Relaxed surfaces of Mn8SiB10BeO24Te2 (P-4)

Miller indices refer to the conventional cell with roughly a = 8.0 Å, c = 8.0 Å. A slab's termination, or an adsorbate's site, needn't be the most stable one. Unless it was free, the lattice is the bulk crystal's, which may come from another functional.

A (112) slab (40 B, 4 Be, 32 Mn, 96 O, 4 Si and 8 Te atoms), relaxed in r2SCAN+U with the first 76 atoms held:
184
Lattice="11.3321 0 0 0 13.8679 0 0 0 27.4952" pbc="T T F"
O 2.823 0.481 11.395
O 1.202 5.407 11.395
O 4.464 5.423 11.384
O 1.194 12.459 11.619
O 4.472 12.529 11.57
O 5.136 0.901 11.847
O 4.981 7.74 11.847
Mn 8.302 9.939 11.755
Te 8.499 12.628 11.785
O 0.519 0.888 11.861
B 0 2.282 11.863
B 5.666 2.282 11.863
Te 8.499 5.803 11.94
O 0.52 7.671 11.86
Si 0 9.216 11.863
Be 5.666 9.216 11.863
Mn 8.501 3.112 11.962
O 1.138 3.17 12.221
O 4.547 3.181 12.217
O 4.469 10.273 12.173
O 1.261 10.156 12.292
B 4.241 4.586 12.545
Mn 3.031 8.872 12.508
B 1.432 4.58 12.598
Mn 2.831 2.097 12.678
B 4.212 11.58 12.73
O 6.785 2.315 12.828
O 10.194 2.321 12.819
B 1.489 11.597 12.766
O 10.071 9.305 12.892
O 6.863 9.154 12.963
Mn 6.287 13.51 13.04
Mn 10.711 13.514 13.037
O 2.876 4.598 13.075
Mn 6.319 6.872 13.113
Mn 10.68 6.55 13.341
O 2.843 11.683 13.275
O 0.685 5.066 13.733
O 5.146 5.101 13.672
O 0.53 11.969 13.823
O 5.147 11.986 13.815
B 7.091 2.152 14.262
B 9.9 2.204 14.274
B 7.12 9.239 14.38
B 9.843 9.268 14.409
O 8.457 2.647 14.451
O 6.868 0.777 14.661
O 10.13 0.793 14.65
O 8.489 9.719 14.661
O 10.138 7.899 14.836
O 6.86 7.829 14.885
Mn 2.635 5.309 15.021
O 6.186 3.041 15.126
O 10.647 3.11 15.113
Be 0 4.586 15.129
Si 5.666 4.586 15.129
Te 2.833 7.998 15.051
O 6.185 10.126 15.127
O 10.802 10.139 15.113
B 0 11.52 15.129
B 5.666 11.52 15.129
Te 2.833 1.173 15.206
Mn 2.835 12.35 15.228
O 10.135 5.643 15.439
O 6.804 12.408 15.487
O 10.213 12.418 15.483
O 6.927 5.526 15.558
Mn 8.697 4.242 15.774
B 9.907 13.823 15.811
Mn 8.497 11.335 15.944
B 7.098 13.818 15.864
B 9.878 6.95 15.996
B 7.155 6.967 16.032
O 1.119 11.552 16.094
O 4.528 11.559 16.085
O 4.405 4.675 16.158
O 4.594 0.381 7.274
O 4.618 7.637 7.445
Te 2.867 3.522 8.025
O 8.632 5.156 8.117
O 8.491 12.097 8.103
Te 2.844 10.483 8.197
O 7.198 3.172 8.341
Mn 2.82 7.738 8.336
O 9.88 10.103 8.258
O 7.049 10.201 8.252
B 9.736 11.443 8.333
B 7.219 11.516 8.258
Mn 2.894 0.802 8.366
B 7.375 4.502 8.423
B 9.851 4.607 8.417
Si 5.508 0.036 8.497
O 10.087 3.299 8.458
O 6.166 12.362 8.538
B 5.221 7.526 8.608
O 10.75 12.277 8.703
O 10.907 5.471 8.768
O 6.488 5.354 8.922
O 10.19 7.746 8.9
O 6.796 0.938 8.962
O 10.214 0.983 8.953
O 6.497 8.005 8.96
Be 11.221 13.753 9.029
B 11.154 6.816 9.082
B 9.838 9.153 9.319
Mn 8.064 6.811 9.417
B 7.005 9.305 9.357
Mn 8.532 13.843 9.411
B 7.133 2.304 9.477
B 9.933 2.282 9.491
O 1.099 7.042 9.579
O 4.374 6.971 9.617
O 1.293 13.815 9.644
O 4.393 0.036 9.704
Mn 4.898 4.29 9.669
Mn 0.971 4.022 9.802
Mn 0.972 11.358 9.815
O 8.481 8.997 9.897
Mn 4.732 11.115 10.032
O 8.522 2.2 10.094
O 10.794 9.668 10.397
O 6.186 2.752 10.521
O 6.326 9.843 10.503
O 10.848 2.739 10.566
B 4.189 6.834 11.048
B 1.494 0.013 11.104
B 4.187 0.027 11.139
B 1.457 6.789 11.058
O 2.771 7.248 11.317
O 1.216 4.532 16.215
Mn 5.057 8.886 16.24
Mn 0.608 8.845 16.265
O 8.522 13.834 16.366
Mn 5.046 1.899 16.485
Mn 0.627 2.228 16.563
O 8.494 7.048 16.561
O 10.806 0.447 16.92
O 6.276 0.422 16.964
O 6.137 7.335 17.037
O 10.789 7.373 17.067
B 1.392 11.311 17.497
B 1.496 4.677 17.615
B 4.208 4.67 17.649
B 4.198 11.435 17.553
O 2.783 11.817 17.722
O 1.239 9.929 17.829
O 2.898 5.187 17.914
O 4.457 3.248 18.029
O 4.486 9.992 17.955
O 1.373 3.327 18.193
O 5.208 5.449 18.334
O 0.488 12.119 18.285
O 0.655 5.596 18.352
B 5.701 6.88 18.354
B 11.221 6.896 18.405
O 4.906 12.343 18.421
Si 11.291 13.671 18.373
Be 5.658 13.856 18.388
Mn 8.363 0.425 18.517
Te 8.722 3.213 18.45
Te 8.408 10.271 18.533
Mn 8.535 7.574 18.637
O 1.209 0.683 18.823
O 4.393 1.06 18.778
O 4.526 7.733 18.771
B 3.932 9.018 18.771
Mn 2.897 13.532 18.842
B 3.913 2.337 18.925
O 0.887 7.854 18.931
Mn 2.585 6.831 19.101
B 1.252 9.309 19.186
Mn 6.854 4.825 19.323
O 10.126 6.605 19.296
O 6.776 6.812 19.308
O 10.039 13.438 19.363
O 2.806 9.075 19.506
Mn 6.533 11.8 19.522
O 6.768 13.696 19.49
B 1.688 3.173 19.585
O 2.967 2.66 19.843
Mn 10.715 4.707 19.78
Mn 10.611 11.312 19.807
O 0.591 9.971 20.176
O 0.875 3.64 20.513

A (112) slab (40 B, 4 Be, 32 Mn, 96 O, 4 Si and 8 Te atoms), relaxed in r2SCAN+U with the first 75 atoms held:
184
Lattice="11.3321 0 0 0 13.8679 0 0 0 27.4874" pbc="T T F"
O 2.823 0.481 11.395
O 1.202 5.407 11.395
O 4.464 5.423 11.384
O 1.194 12.459 11.619
O 4.472 12.529 11.57
O 5.136 0.901 11.847
O 4.981 7.74 11.847
Mn 8.302 9.939 11.755
Te 8.499 12.628 11.785
O 0.519 0.888 11.861
B 0 2.282 11.863
B 5.666 2.282 11.863
Te 8.499 5.803 11.94
O 0.52 7.671 11.86
Si 0 9.216 11.863
Be 5.666 9.216 11.863
Mn 8.501 3.112 11.962
O 1.138 3.17 12.221
O 4.547 3.181 12.217
O 4.469 10.273 12.173
O 1.261 10.156 12.292
B 4.241 4.586 12.545
Mn 3.031 8.872 12.508
B 1.432 4.58 12.598
Mn 2.831 2.097 12.678
B 4.212 11.58 12.73
O 6.785 2.315 12.828
O 10.194 2.321 12.819
B 1.489 11.597 12.766
O 10.071 9.305 12.892
O 6.863 9.154 12.963
Mn 6.287 13.51 13.04
Mn 10.711 13.514 13.037
O 2.876 4.598 13.075
Mn 6.319 6.872 13.113
Mn 10.68 6.55 13.341
O 2.843 11.683 13.275
O 0.685 5.066 13.733
O 5.146 5.101 13.672
O 0.53 11.969 13.823
O 5.147 11.986 13.815
B 7.091 2.152 14.262
B 9.9 2.204 14.274
B 7.12 9.239 14.38
B 9.843 9.268 14.409
O 8.457 2.647 14.451
O 6.868 0.777 14.661
O 10.13 0.793 14.65
O 8.489 9.719 14.661
O 10.138 7.899 14.836
O 6.86 7.829 14.885
Mn 2.635 5.309 15.021
O 6.186 3.041 15.126
O 10.647 3.11 15.113
Be 0 4.586 15.129
Si 5.666 4.586 15.129
Te 2.833 7.998 15.051
O 6.185 10.126 15.127
O 10.802 10.139 15.113
B 0 11.52 15.129
B 5.666 11.52 15.129
Te 2.833 1.173 15.206
Mn 2.835 12.35 15.228
O 10.135 5.643 15.439
O 6.804 12.408 15.487
O 10.213 12.418 15.483
O 6.927 5.526 15.558
Mn 8.697 4.242 15.774
B 9.907 13.823 15.811
Mn 8.497 11.335 15.944
B 7.098 13.818 15.864
B 9.878 6.95 15.996
B 7.155 6.967 16.032
O 1.119 11.552 16.094
O 4.528 11.559 16.085
O 4.558 0.274 7.255
O 1.076 7.632 7.435
Te 2.67 3.465 8.044
O 8.328 5.153 8.114
O 8.474 12.099 8.109
O 9.933 10.2 8.226
Te 3.003 10.492 8.213
O 7.092 10.113 8.279
B 7.237 11.445 8.283
B 9.759 11.522 8.302
Mn 2.874 0.752 8.351
O 9.754 3.165 8.354
O 6.852 3.309 8.443
B 9.583 4.493 8.429
B 7.104 4.619 8.408
Mn 2.851 7.753 8.353
Si 5.486 13.849 8.481
B 0.437 7.512 8.576
O 6.182 12.306 8.575
O 10.777 12.346 8.653
O 6.054 5.486 8.762
O 6.74 0.967 8.884
O 10.469 5.349 8.923
O 10.486 7.99 8.893
O 10.147 0.957 9.037
O 6.822 7.744 8.964
B 5.823 6.839 9.101
Be 11.206 13.79 9.054
B 9.978 9.278 9.29
Mn 8.907 6.81 9.416
B 7.158 9.179 9.382
Mn 8.449 13.847 9.418
B 7.029 2.319 9.486
B 9.836 2.276 9.482
O 1.24 6.971 9.622
O 4.529 7.054 9.56
O 1.291 13.811 9.648
O 4.395 0.036 9.703
Mn 0.703 4.267 9.71
Mn 4.64 4.036 9.754
Mn 1.026 11.396 9.761
O 8.609 9.016 9.892
O 8.389 2.208 10.092
Mn 4.832 11.082 10.063
O 10.852 9.817 10.421
O 6.096 2.725 10.538
O 6.375 9.673 10.482
O 10.763 2.769 10.551
B 1.453 6.783 11.032
B 1.494 0.011 11.11
B 4.187 0.025 11.139
B 4.177 6.836 11.077
O 2.804 7.241 11.317
O 4.354 4.715 16.081
O 1.181 4.481 16.232
Mn 5.078 8.853 16.248
Mn 0.633 2.224 16.325
Mn 0.624 8.88 16.29
O 8.553 13.833 16.37
Mn 5.032 1.884 16.604
O 8.506 7.051 16.562
O 10.861 0.47 16.914
O 6.327 0.417 16.969
O 10.845 7.352 17.035
O 6.176 7.324 17.075
B 1.448 11.368 17.505
B 4.244 11.434 17.546
B 1.415 4.608 17.645
B 4.122 4.602 17.592
O 2.833 11.862 17.713
O 4.308 3.23 17.909
O 2.767 5.084 17.918
O 1.237 10 17.859
O 4.501 9.991 17.939
O 1.111 3.16 18.188
O 5.045 5.46 18.272
O 0.643 12.273 18.344
Be 5.791 0.035 18.442
Te 8.36 3.248 18.382
O 0.526 5.482 18.398
B 5.68 6.769 18.358
B 11.234 6.948 18.388
O 4.974 12.318 18.42
Si 0.004 13.766 18.37
Mn 8.434 0.476 18.511
Te 8.522 10.206 18.511
Mn 8.355 7.474 18.671
O 1.277 0.874 18.84
O 4.609 1.074 18.789
O 4.513 7.75 18.773
B 3.94 9.031 18.767
Mn 3.171 13.597 18.796
B 1.78 2.235 18.95
O 0.977 7.818 18.859
Mn 2.674 6.781 19.043
B 1.326 9.327 19.198
B 4.307 2.504 19.272
Mn 10.219 4.795 19.328
O 10.112 6.759 19.271
O 6.679 6.621 19.357
O 10.151 13.569 19.416
O 2.817 9.137 19.507
Mn 6.619 11.731 19.455
O 6.927 13.604 19.479
O 2.848 2.406 19.705
Mn 6.239 4.565 19.747
Mn 10.69 11.31 19.773
O 5.131 3.079 20.198
O 0.606 9.926 20.19

A (101) slab (40 B, 4 Be, 32 Mn, 96 O, 4 Si and 8 Te atoms), relaxed in r2SCAN+U with the first 68 atoms held:
184
Lattice="13.8679 0 0 4.6079 13.0799 0 0 0 24.4004" pbc="T T F"
B 4.658 0.889 10.099
B 2.404 4.111 10.121
B 13.896 7.429 10.099
B 11.642 10.651 10.121
B 9.208 3.994 10.209
B 4.578 10.534 10.209
B 11.508 0.854 10.273
B 6.878 7.394 10.273
O 3.815 4.122 10.561
O 13.053 10.662 10.561
O 10.577 4.036 10.727
O 6.507 6.036 10.71
O 13.409 6.215 10.709
O 5.947 10.576 10.727
O 15.745 12.576 10.71
O 8.779 12.755 10.709
Mn 14.234 2.319 10.819
Mn 9.604 8.859 10.819
Mn 7.141 2.061 10.866
Mn 16.379 8.601 10.866
O 4.64 1.901 11.233
O 12.833 3.732 11.247
O 15.366 4.339 11.221
O 13.878 8.441 11.233
O 8.203 10.272 11.247
O 10.736 10.879 11.221
O 6.057 3.778 11.324
O 8.337 4.473 11.298
O 15.295 10.318 11.324
O 17.574 11.013 11.298
O 11.422 1.773 11.39
O 6.792 8.313 11.39
B 4.652 3.349 11.456
B 13.89 9.889 11.456
B 11.526 3.232 11.601
B 6.956 4.925 11.576
Be 13.89 4.925 11.576
B 6.896 9.772 11.601
Be 9.26 11.465 11.576
B 16.194 11.465 11.576
Mn 3.929 0.721 12.799
Mn 13.167 7.261 12.799
Te 1.24 0.878 12.924
O 4.136 3.57 12.884
Mn 9.595 4.875 12.906
Te 10.478 7.418 12.924
O 13.374 10.11 12.884
Mn 4.965 11.415 12.906
O 11.12 3.499 13.008
Mn 2.365 4.866 12.985
O 6.923 5.412 12.972
O 6.49 10.039 13.008
Mn 11.603 11.405 12.985
O 16.161 11.952 12.972
Te 8.064 0.8 13.058
Mn 10.756 0.792 13.078
O 13.952 5.412 13.127
Te 3.434 7.34 13.058
Mn 6.126 7.332 13.078
O 9.322 11.952 13.127
Si 4.652 3.293 14.406
B 11.586 3.293 14.406
B 7.086 4.961 14.366
B 6.956 9.833 14.406
Si 13.89 9.833 14.406
B 16.324 11.501 14.366
B 13.866 4.927 14.483
B 9.236 11.467 14.483
Te 5.728 4.115 6.885
Te 14.966 10.655 6.885
Te 12.784 4.153 7.104
Te 8.154 10.693 7.104
O 13.002 0.231 7.315
Mn 5.068 1.503 7.313
Mn 11.53 1.647 7.284
Mn 1.672 4.293 7.283
O 8.372 6.771 7.315
Mn 14.306 8.043 7.313
Mn 6.9 8.187 7.284
Mn 10.91 10.833 7.283
O 2.427 2.47 7.396
Mn 8.341 3.849 7.405
O 15.609 6.487 7.385
O 11.665 9.01 7.396
Mn 3.711 10.389 7.405
O 10.979 13.027 7.385
O 9.46 2.204 7.477
O 4.83 8.744 7.477
Si 13.788 0.056 8.682
B 2.47 1.856 8.654
B 16.16 6.512 8.711
Si 9.158 6.596 8.682
B 11.708 8.396 8.654
B 11.53 13.052 8.711
O 1.499 0.508 8.849
B 9.273 1.647 8.782
O 10.737 7.048 8.849
B 4.643 8.187 8.782
O 8.351 0.464 8.924
O 3.831 1.275 8.938
O 3.721 7.004 8.924
O 13.069 7.815 8.938
O 9.161 4.951 9.032
O 4.531 11.491 9.032
O 2.319 5.058 9.056
O 11.557 11.597 9.056
O 10.656 1.158 9.151
O 6.026 7.698 9.151
Mn 4.989 5.373 9.253
Mn 14.227 11.913 9.253
Mn 11.931 5.314 9.474
Mn 7.301 11.853 9.474
O 6.082 0.823 9.654
O 2.002 2.729 9.712
O 15.32 7.363 9.654
O 11.24 9.269 9.712
O 8.736 2.69 9.756
O 4.106 9.23 9.756
O 12.974 0.884 9.871
O 8.344 7.424 9.871
O 4.683 1.677 14.629
O 8.429 4.414 14.567
O 13.921 8.217 14.629
O 17.667 10.954 14.567
O 11.632 1.821 14.68
O 12.939 3.808 14.721
O 7.002 8.361 14.68
O 8.309 10.348 14.721
O 6.133 3.844 14.763
O 15.267 4.325 14.772
O 15.371 10.384 14.763
O 10.637 10.865 14.772
Mn 14.168 2.236 14.956
Mn 9.538 8.776 14.956
Mn 7.325 2.162 15.201
Mn 16.563 8.702 15.201
O 10.698 4.043 15.334
O 6.726 6.045 15.26
O 6.068 10.583 15.334
O 15.964 12.585 15.26
O 3.711 4.096 15.494
O 13.479 5.964 15.469
O 12.949 10.636 15.494
O 8.849 12.504 15.469
B 11.702 0.876 15.822
B 9.277 4.12 15.778
B 7.072 7.416 15.822
B 4.647 10.66 15.778
B 4.663 0.751 15.852
B 13.901 7.291 15.852
B 2.231 4.098 15.955
B 11.469 10.638 15.955
O 13.144 0.944 16.31
Mn 5.071 5.614 16.345
O 8.514 7.484 16.31
Mn 14.309 12.154 16.345
O 6.059 0.833 16.378
O 8.781 2.908 16.394
O 15.297 7.373 16.378
O 4.151 9.448 16.394
O 1.829 2.741 16.458
O 11.067 9.281 16.458
B 9.445 6.532 16.623
B 4.815 13.072 16.623
B 2.414 1.528 16.7
Mn 11.994 5.001 16.683
O 9.211 5.221 16.746
B 11.652 8.068 16.7
Mn 7.364 11.541 16.683
O 4.581 11.761 16.746
O 1.567 0.397 16.816
O 3.742 1.318 16.813
B 2.353 6.44 16.807
O 10.805 6.937 16.816
O 12.98 7.858 16.813
B 11.591 12.98 16.807
O 10.733 1.018 16.852
Be 9.345 1.609 16.893
O 6.103 7.558 16.852
Be 4.715 8.149 16.893
O 8.269 0.382 17.023
O 2.109 5.109 16.951
O 3.639 6.922 17.023
O 11.347 11.649 16.951

A (100) slab (40 B, 4 Be, 32 Mn, 96 O, 4 Si and 8 Te atoms), relaxed in r2SCAN+U with the first 80 atoms held:
184
Lattice="7.9938 0 0 0 16.026 0 0 0 29.5968" pbc="T T F"
Mn 4.556 5.569 11.566
Mn 4.556 13.582 11.566
Mn 7.665 2.604 11.681
Mn 7.665 10.617 11.681
B 2.071 4.022 11.966
B 2.071 12.035 11.966
B 5.883 0.045 12.061
B 5.883 8.058 12.061
Mn 3.438 1.566 12.444
Mn 3.438 9.579 12.444
Mn 0.329 6.331 12.604
Mn 0.329 14.344 12.604
O 0.863 4.369 12.676
O 0.863 12.382 12.676
O 3.192 3.569 12.835
O 6.323 6.884 12.817
O 3.192 11.582 12.835
O 6.323 14.897 12.817
O 5.417 1.16 12.86
O 5.417 9.173 12.86
O 7.131 2.676 13.644
O 4.801 5.178 13.569
O 7.131 10.689 13.644
O 4.801 13.191 13.569
Te 1.904 0 14.006
B 5.923 1.966 13.991
Be 0 4.006 14.006
B 3.997 4.006 14.006
B 5.923 6.047 14.022
Te 1.904 8.013 14.006
B 5.923 9.979 13.991
Be 0 12.019 14.006
B 3.997 12.019 14.006
B 5.923 14.06 14.022
O 4.801 2.835 14.444
O 7.131 5.337 14.369
O 4.801 10.848 14.444
O 7.131 13.35 14.369
O 6.323 1.129 15.196
O 3.192 4.444 15.178
O 5.417 6.853 15.153
O 6.323 9.142 15.196
O 3.192 12.457 15.178
O 5.417 14.866 15.153
O 0.863 3.644 15.337
O 0.863 11.657 15.337
Mn 0.329 1.682 15.409
Mn 0.329 9.694 15.409
Mn 3.438 6.447 15.569
Mn 3.438 14.46 15.569
B 2.071 3.991 16.047
B 5.883 7.968 15.952
B 2.071 12.004 16.047
B 5.883 15.981 15.952
Mn 7.665 5.409 16.331
Mn 7.665 13.422 16.331
Mn 4.556 2.444 16.447
Mn 4.556 10.457 16.447
O 4.805 0.417 16.847
O 7.101 7.489 16.754
O 4.805 8.43 16.847
O 7.101 15.502 16.754
O 2.577 2.86 16.853
O 1.671 5.196 16.884
O 2.577 10.873 16.853
O 1.671 13.209 16.884
O 0.893 1.259 17.489
O 0.893 9.272 17.489
O 3.189 6.847 17.596
O 3.189 14.86 17.596
Si 0 0 18.013
B 3.997 0 18.013
B 2.111 2.061 17.968
Te 6.09 4.006 18.013
Si 0 8.013 18.013
B 3.997 8.013 18.013
B 2.111 10.074 17.968
Te 6.09 12.019 18.013
B 2.111 5.952 18.058
B 2.111 13.965 18.058
O 5.724 6.791 7.249
O 5.724 14.805 7.249
O 6.185 1.237 7.309
O 3.237 4.241 7.33
O 6.185 9.25 7.309
O 3.237 12.254 7.33
O 0.786 3.818 7.369
O 0.786 11.831 7.369
Mn 7.753 2.251 7.793
Mn 4.109 5.892 7.812
Mn 7.753 10.264 7.793
Mn 4.109 13.905 7.812
Mn 4.437 2.453 8.038
Mn 7.588 5.509 8.022
B 5.902 8.003 7.985
Mn 4.437 10.466 8.038
Mn 7.588 13.522 8.022
B 5.902 16.016 7.985
B 2.038 4.021 8.107
B 2.038 12.034 8.107
O 7.162 7.503 8.848
O 7.162 15.516 8.848
O 4.746 0.437 8.87
O 2.529 2.814 8.916
O 4.746 8.45 8.87
O 2.53 10.827 8.916
O 1.575 5.219 8.967
O 1.575 13.232 8.967
O 0.828 1.323 9.537
O 0.828 9.336 9.538
O 3.243 6.771 9.581
O 3.243 14.784 9.581
Te 6.057 3.975 9.886
Te 6.057 11.988 9.886
B 2.088 2.03 9.993
B 3.972 8.001 9.985
B 2.088 10.043 9.993
B 3.972 16.014 9.986
Si 0.038 0.011 10.071
B 2.111 5.959 10.055
Si 0.039 8.024 10.071
B 2.111 13.972 10.055
O 3.09 1.065 10.488
O 3.09 9.078 10.488
O 0.994 6.842 10.652
O 0.994 14.855 10.652
O 1.676 2.792 11.208
O 2.588 5.14 11.191
O 4.812 7.592 11.19
O 1.676 10.805 11.208
O 2.588 13.153 11.191
O 4.812 15.605 11.191
O 7.123 0.53 11.339
O 7.123 8.543 11.34
O 3.171 1.15 18.472
O 3.171 9.163 18.472
O 0.91 6.778 18.586
O 0.91 14.791 18.586
O 1.672 2.839 19.141
O 1.672 10.852 19.141
O 7.068 0.555 19.246
O 2.57 5.142 19.169
Mn 4.506 5.635 19.243
O 4.819 7.61 19.187
O 7.068 8.568 19.246
O 2.57 13.155 19.169
Mn 4.506 13.648 19.243
O 4.819 15.623 19.186
Mn 7.719 2.542 19.511
Mn 7.719 10.555 19.511
B 5.9 0.066 20.034
B 2.076 4.017 19.954
B 5.9 8.08 20.034
B 2.076 12.03 19.954
Mn 3.178 1.291 20.596
Mn 3.178 9.304 20.596
O 3.22 3.52 20.812
O 0.956 4.402 20.765
O 3.221 11.534 20.812
O 0.956 12.415 20.765
O 5.38 1.164 20.875
Mn 0.678 6.52 20.867
O 6.403 6.957 20.851
O 5.38 9.177 20.875
Mn 0.678 14.533 20.867
O 6.403 14.97 20.851
O 4.744 5.291 21.353
O 4.744 13.305 21.353
O 7.222 2.562 21.518
B 4.295 3.969 21.512
O 7.222 10.575 21.518
B 4.296 11.983 21.512
B 5.911 2.222 21.582
B 6.051 5.817 21.554
B 5.911 10.235 21.582
B 6.051 13.83 21.554
Be 7.825 3.984 21.734
Be 7.825 11.997 21.734
O 5.019 3.061 22.222
O 7.018 5.183 22.204
O 5.019 11.074 22.222
O 7.018 13.195 22.205
Te 1.966 0.046 22.525
Te 1.966 8.059 22.525

A (110) slab (20 B, 2 Be, 16 Mn, 48 O, 2 Si and 4 Te atoms), relaxed in r2SCAN+U with the first 34 atoms held:
92
Lattice="7.9938 0 0 0 11.3321 0 0 0 24.4655" pbc="T T F"
B 2.111 1.489 10.054
B 2.071 4.212 10.061
B 5.923 7.098 10.083
B 5.883 9.907 10.118
Mn 7.665 5.013 11.264
O 1.671 1.194 11.419
Te 6.09 2.833 11.462
O 1.671 4.472 11.504
Mn 3.438 6.287 11.46
O 5.417 6.868 11.452
Te 1.904 8.499 11.462
O 5.417 10.13 11.472
Mn 3.438 10.711 11.464
Mn 7.665 0.653 11.66
B 5.883 7.091 12.806
B 5.923 9.9 12.841
B 2.071 1.454 12.863
B 2.111 4.177 12.87
O 7.101 6.186 13.034
O 2.577 2.823 13.093
O 6.323 8.457 13.101
O 7.131 10.647 13.098
O 3.192 0.519 13.157
O 3.189 5.136 13.176
O 0.863 1.197 13.61
Mn 0.329 8.697 13.642
Mn 4.556 2.831 13.674
O 0.893 4.405 13.775
O 4.805 6.785 13.765
O 4.801 10.194 13.776
Be 0 0 14.295
B 3.997 0 14.295
Si 0 5.666 14.295
B 3.997 5.666 14.295
O 6.44 2.737 7.38
O 6.986 0.474 7.474
O 7.194 4.889 7.52
B 6.002 1.428 7.611
B 6.094 4.155 7.616
O 3.12 6.133 7.647
O 2.76 8.488 7.635
Mn 5.071 8.475 7.708
O 3.085 10.836 7.664
B 2.233 7.153 7.752
B 2.267 9.78 7.771
O 4.744 1.219 8.033
O 4.833 4.444 8.017
O 0.915 6.998 7.965
O 0.895 9.971 8.019
Mn 0.432 3.051 8.179
B 4.036 5.655 8.644
Be 0.037 5.779 8.56
Si 0.013 11.234 8.6
B 4.009 0.027 8.655
O 0.941 1.17 9.045
O 4.864 6.755 9.092
O 4.882 10.294 9.103
O 0.96 4.612 9.258
Mn 4.43 2.907 9.445
Mn 0.247 8.28 9.449
O 2.426 2.839 9.712
O 3.283 0.635 9.791
O 3.349 4.997 9.808
O 7.168 6.388 9.814
O 6.25 8.536 9.787
O 7.193 10.718 9.9
O 0.959 6.975 14.637
O 4.843 1.123 14.665
O 4.812 4.52 14.735
O 0.859 10.125 14.974
Mn 4.6 8.495 15.125
Mn 0.193 2.631 15.278
O 3.218 6.205 15.377
O 3.234 10.809 15.378
O 7.096 0.696 15.568
O 7.267 5.2 15.622
O 2.561 8.518 15.61
O 6.107 2.84 15.712
B 2.08 7.112 15.712
B 5.748 1.328 15.83
B 2.077 9.92 15.77
B 5.415 4.075 15.974
Mn 7.787 10.636 16.945
O 5.101 0.939 17.027
O 1.628 6.636 16.985
Mn 3.324 0.419 17.13
O 5.039 4.569 17.14
Mn 7.627 6.507 17.133
O 1.848 10.443 17.131
Mn 3.136 5.159 17.223
Te 1.827 2.643 17.511
Te 6.022 8.623 17.494
